Relaxed structures: La3Cd on amorphous SiO2

The learned potential PET-MAD made the oxide and the electrode by melting and quenching. DFT then relaxed the atoms toward forces of 0.1 eV/Å.

A periodic stack of oxide and electrode (Cd9La28O68Si34), relaxed in r2SCAN:
139
Lattice="10.5 0 0 0 10.5 0 0 0 27.9432" pbc="T T T"
O 5.432 1.602 0.321
Si 9.763 7.583 1.042
O 3.33 0.538 1.315
O 8.298 8.247 1.25
Si 6.807 8.863 1.313
O 0.321 8.598 1.69
Si 6.007 1.382 1.821
O 10.141 6.176 1.777
O 6.708 10.414 1.886
O 6.01 7.798 2.23
O 6.735 2.781 2.341
O 1.175 0.367 2.408
Si 2.698 0.839 2.799
O 2.204 5.86 2.814
Si 0.302 9.64 2.89
O 4.797 1.682 2.966
O 4.446 4.364 3.018
Si 0.588 5.689 3.027
O 0.321 4.117 3.258
O 9.287 10.053 3.345
Si 5.464 3.162 3.363
O 2.217 2.272 3.456
Si 3.459 5.446 3.785
Si 5.881 7.347 3.756
O 3.338 10.328 3.938
O 4.407 6.751 4.009
O 9.972 1.895 4.143
Si 0.804 2.829 4.106
O 1.004 9.091 4.238
O 7.009 6.302 4.347
O 0.14 6.526 4.342
Si 9.151 0.592 4.592
O 6.143 8.693 4.636
O 7.587 0.847 4.931
O 5.92 3.312 4.881
O 2.899 4.924 5.196
Si 3.642 10.273 5.528
O 1.121 3.112 5.66
O 4.864 0.86 5.785
Si 0.816 9.526 5.779
Si 7.449 6.245 5.927
Si 0.03 6.701 5.949
O 9.935 10.42 5.894
Si 6.475 0.827 6.127
Si 5.827 8.63 6.235
O 2.137 10.419 6.236
O 8.926 6.801 6.254
O 4.228 8.925 6.261
Si 6.213 3.618 6.449
Si 1.978 4.3 6.489
O 7.413 4.729 6.475
O 0.626 8.116 6.529
O 0.779 5.51 6.71
O 6.392 7.21 6.755
O 6.675 9.882 6.896
O 6.813 2.15 7.022
O 5.007 4.003 7.358
La 1.627 1.782 8.554
La 8.66 9.584 8.951
La 4.733 2.775 9.284
La 8.627 2.553 9.442
La 1.233 4.564 9.584
La 8.503 5.696 9.794
Cd 0.633 7.829 10.107
Cd 6.218 7.893 10.52
Cd 4.495 5.706 11.04
La 3.932 10.173 11.316
La 0.435 0.291 11.473
La 7.306 0.261 11.51
La 3.088 3.037 12.378
La 6.588 3.483 12.569
La 10.138 3.924 12.636
La 8.932 7.996 12.745
La 2.029 6.804 12.881
La 5.488 7.56 13.747
La 2.505 0.003 14.561
La 9.18 0.866 14.554
La 5.751 0.837 14.918
La 4.184 4.415 15.074
La 7.798 4.769 15.397
La 1.141 3.674 15.731
La 0.124 7.321 15.829
Cd 7.522 8.469 16.168
La 3.734 8.085 17.053
Cd 3.519 1.398 17.364
Cd 8.829 2.204 17.491
La 0.232 9.967 17.518
Cd 6.055 3.148 17.589
Cd 9.587 4.951 18.225
Cd 3.646 4.525 18.251
La 6.584 0.07 18.607
La 6.712 6.335 18.792
La 1.099 2.43 19.326
La 1.562 6.496 19.507
Si 0.465 9.298 20.543
O 7.622 10.376 20.582
O 0.673 0.395 21.171
O 7.094 7.886 21.189
O 1.793 8.567 21.443
O 9.65 8.792 21.468
Si 8.092 9.229 21.554
O 5.492 5.868 21.794
O 2.922 6.332 21.862
O 4.527 8.339 22.039
Si 5.888 7.423 22.176
Si 2.955 7.932 22.33
O 1.424 2.425 22.399
O 3.636 3.859 22.486
Si 4.105 5.397 22.524
Si 0.892 0.899 22.675
O 7.794 9.548 23.138
Si 2.328 3.397 23.336
O 1.891 0.031 23.675
O 6.429 7.456 23.699
O 10.162 0.755 23.774
O 1.467 4.693 23.811
O 2.745 7.927 23.946
O 4.269 5.844 24.088
Si 7.275 8.666 24.378
O 2.755 2.6 24.674
Si 0.704 0.01 24.846
Si 3.502 6.949 25.014
O 10.451 6.274 25.234
Si 1.186 5.224 25.334
O 8.458 8.016 25.269
O 6.279 9.526 25.326
O 0.326 9.05 25.417
Si 9.944 7.718 25.811
O 2.432 6.108 25.892
O 1.033 1.085 26.027
O 4.421 7.798 26.024
Si 1.943 2.446 26.078
O 1.084 3.845 26.238
Si 5.227 9.127 26.493
O 4.163 10.32 26.804
O 3.033 2.216 27.244
O 9.987 7.503 27.401
O 6.098 8.825 27.815
Si 3.955 1.038 27.862
